Relaxed structures: CsRbSn2O3

Shear strain was applied to CsRbSn2O3 between [1-100] and [0001]. The strain is the decrease of the right angle between them, in hundredths of a radian. Indices refer to the conventional cell of the ordered crystal (R-3m). Only the atoms relaxed in the strained cells.

CsRbSn2O3 (R-3m), relaxed in HSE06 (VASP):
{"group": "R-3m", "cell": {"a": 6.155, "c": 16.309}, "sites": [["Cs", "3a", 0, 0, 0], ["O", "9d", 0, 0.5, 0.5], ["Rb", "3b", 0, 0, 0.5], ["Sn", "6c", 0, 0, 0.2294]]}

CsRbSn2O3 (R-3m), relaxed in PBEsol (Quantum ESPRESSO):
{"group": "R-3m", "cell": {"a": 6.148, "c": 15.692}, "sites": [["Cs", "3a", 0, 0, 0], ["O", "9d", 0, 0.5, 0.5], ["Rb", "3b", 0, 0, 0.5], ["Sn", "6c", 0, 0, 0.2334]]}

CsRbSn2O3 (R-3m), relaxed in r2SCAN-L (VASP):
{"group": "R-3m", "cell": {"a": 6.151, "c": 16.034}, "sites": [["Cs", "3a", 0, 0, 0], ["O", "9d", 0, 0.5, 0.5], ["Rb", "3b", 0, 0, 0.5], ["Sn", "6c", 0, 0, 0.232]]}

CsRbSn2O3 (R-3m), relaxed in LDA (SIESTA):
{"group": "R-3m", "cell": {"a": 6.071, "c": 15.015}, "sites": [["Cs", "3a", 0, 0, 0], ["O", "9d", 0, 0.5, 0.5], ["Rb", "3b", 0, 0, 0.5], ["Sn", "6c", 0, 0, 0.2388]]}

CsRbSn2O3 (R-3m), +1.2% shear strain between [1-100] and [0001], relaxed in HSE06 (VASP):
{"group": "C2/m", "cell": {"a": 10.662, "b": 6.155, "c": 6.459, "beta": 122.69}, "sites": [["Cs", "2a", 0, 0, 0], ["O", "2c", 0, 0, 0.5], ["O", "4f", 0.25, 0.25, 0.5], ["Rb", "2d", 0, 0.5, 0.5], ["Sn", "4i", 0.2284, 0, 0.6882]]}

CsRbSn2O3 (R-3m), +1.2% shear strain between [1-100] and [0001], relaxed in PBEsol (Quantum ESPRESSO):
{"group": "C2/m", "cell": {"a": 10.649, "b": 6.148, "c": 6.286, "beta": 123.69}, "sites": [["Cs", "2a", 0, 0, 0], ["O", "2c", 0, 0, 0.5], ["O", "4f", 0.25, 0.25, 0.5], ["Rb", "2d", 0, 0.5, 0.5], ["Sn", "4i", 0.2324, 0, 0.7002]]}

CsRbSn2O3 (R-3m), +1.2% shear strain between [1-100] and [0001], relaxed in r2SCAN (VASP):
{"group": "C2/m", "cell": {"a": 10.648, "b": 6.147, "c": 6.408, "beta": 122.94}, "sites": [["Cs", "2a", 0, 0, 0], ["O", "2c", 0, 0, 0.5], ["O", "4f", 0.25, 0.25, 0.5], ["Rb", "2d", 0, 0.5, 0.5], ["Sn", "4i", 0.23, 0, 0.6929]]}

CsRbSn2O3 (R-3m), +1.2% shear strain between [1-100] and [0001], relaxed in r2SCAN-L (VASP):
{"group": "C2/m", "cell": {"a": 10.654, "b": 6.151, "c": 6.38, "beta": 123.13}, "sites": [["Cs", "2a", 0, 0, 0], ["O", "2c", 0, 0, 0.5], ["O", "4f", 0.25, 0.25, 0.5], ["Rb", "2d", 0, 0.5, 0.5], ["Sn", "4i", 0.2311, 0, 0.696]]}

CsRbSn2O3 (R-3m), +1.2% shear strain between [1-100] and [0001], relaxed in LDA (SIESTA):
{"group": "C2/m", "cell": {"a": 10.515, "b": 6.071, "c": 6.076, "beta": 124.54}, "sites": [["Cs", "2a", 0, 0, 0], ["O", "2c", 0, 0, 0.5], ["O", "4f", 0.25, 0.25, 0.5], ["Rb", "2d", 0, 0.5, 0.5], ["Sn", "4i", 0.2378, 0, 0.7165]]}

CsRbSn2O3 (R-3m), +2.4% shear strain between [1-100] and [0001], relaxed in HSE06 (VASP):
{"group": "C2/m", "cell": {"a": 10.662, "b": 6.155, "c": 6.424, "beta": 122.21}, "sites": [["Cs", "2a", 0, 0, 0], ["O", "2c", 0, 0, 0.5], ["O", "4f", 0.25, 0.25, 0.5], ["Rb", "2d", 0, 0.5, 0.5], ["Sn", "4i", 0.2275, 0, 0.6882]]}

CsRbSn2O3 (R-3m), +2.4% shear strain between [1-100] and [0001], relaxed in PBEsol (Quantum ESPRESSO):
{"group": "C2/m", "cell": {"a": 10.649, "b": 6.148, "c": 6.251, "beta": 123.22}, "sites": [["Cs", "2a", 0, 0, 0], ["O", "2c", 0, 0, 0.5], ["O", "4f", 0.25, 0.25, 0.5], ["Rb", "2d", 0, 0.5, 0.5], ["Sn", "4i", 0.2314, 0, 0.7003]]}

CsRbSn2O3 (R-3m), +2.4% shear strain between [1-100] and [0001], relaxed in r2SCAN (VASP):
{"group": "C2/m", "cell": {"a": 10.648, "b": 6.147, "c": 6.372, "beta": 122.46}, "sites": [["Cs", "2a", 0, 0, 0], ["O", "2c", 0, 0, 0.5], ["O", "4f", 0.25, 0.25, 0.5], ["Rb", "2d", 0, 0.5, 0.5], ["Sn", "4i", 0.229, 0, 0.6929]]}

CsRbSn2O3 (R-3m), +2.4% shear strain between [1-100] and [0001], relaxed in r2SCAN-L (VASP):
{"group": "C2/m", "cell": {"a": 10.654, "b": 6.151, "c": 6.344, "beta": 122.65}, "sites": [["Cs", "2a", 0, 0, 0], ["O", "2c", 0, 0, 0.5], ["O", "4f", 0.25, 0.25, 0.5], ["Rb", "2d", 0, 0.5, 0.5], ["Sn", "4i", 0.2301, 0, 0.696]]}

CsRbSn2O3 (R-3m), +2.4% shear strain between [1-100] and [0001], relaxed in LDA (SIESTA):
{"group": "C2/m", "cell": {"a": 10.515, "b": 6.071, "c": 6.041, "beta": 124.08}, "sites": [["Cs", "2a", 0, 0, 0], ["O", "2c", 0, 0, 0.5], ["O", "4f", 0.25, 0.25, 0.5], ["Rb", "2d", 0, 0.5, 0.5], ["Sn", "4i", 0.2368, 0, 0.7166]]}

CsRbSn2O3 (R-3m), +3.6% shear strain between [1-100] and [0001], relaxed in HSE06 (VASP):
{"group": "C2/m", "cell": {"a": 10.663, "b": 6.155, "c": 6.388, "beta": 121.72}, "sites": [["Cs", "2a", 0, 0, 0], ["O", "2c", 0, 0, 0.5], ["O", "4f", 0.25, 0.25, 0.5], ["Rb", "2d", 0, 0.5, 0.5], ["Sn", "4i", 0.2265, 0, 0.6882]]}

CsRbSn2O3 (R-3m), +3.6% shear strain between [1-100] and [0001], relaxed in PBEsol (Quantum ESPRESSO):
{"group": "C2/m", "cell": {"a": 10.65, "b": 6.148, "c": 6.216, "beta": 122.74}, "sites": [["Cs", "2a", 0, 0, 0], ["O", "2c", 0, 0, 0.5], ["O", "4f", 0.25, 0.25, 0.5], ["Rb", "2d", 0, 0.5, 0.5], ["Sn", "4i", 0.2305, 0, 0.7003]]}

CsRbSn2O3 (R-3m), +3.6% shear strain between [1-100] and [0001], relaxed in r2SCAN (VASP):
{"group": "C2/m", "cell": {"a": 10.649, "b": 6.147, "c": 6.337, "beta": 121.98}, "sites": [["Cs", "2a", 0, 0, 0], ["O", "2c", 0, 0, 0.5], ["O", "4f", 0.25, 0.25, 0.5], ["Rb", "2d", 0, 0.5, 0.5], ["Sn", "4i", 0.2281, 0, 0.693]]}

CsRbSn2O3 (R-3m), +3.6% shear strain between [1-100] and [0001], relaxed in r2SCAN-L (VASP):
{"group": "C2/m", "cell": {"a": 10.655, "b": 6.151, "c": 6.309, "beta": 122.17}, "sites": [["Cs", "2a", 0, 0, 0], ["O", "2c", 0, 0, 0.5], ["O", "4f", 0.25, 0.25, 0.5], ["Rb", "2d", 0, 0.5, 0.5], ["Sn", "4i", 0.2292, 0, 0.696]]}

CsRbSn2O3 (R-3m), +3.6% shear strain between [1-100] and [0001], relaxed in LDA (SIESTA):
{"group": "C2/m", "cell": {"a": 10.516, "b": 6.071, "c": 6.007, "beta": 123.61}, "sites": [["Cs", "2a", 0, 0, 0], ["O", "2c", 0, 0, 0.5], ["O", "4f", 0.25, 0.25, 0.5], ["Rb", "2d", 0, 0.5, 0.5], ["Sn", "4i", 0.2358, 0, 0.7166]]}
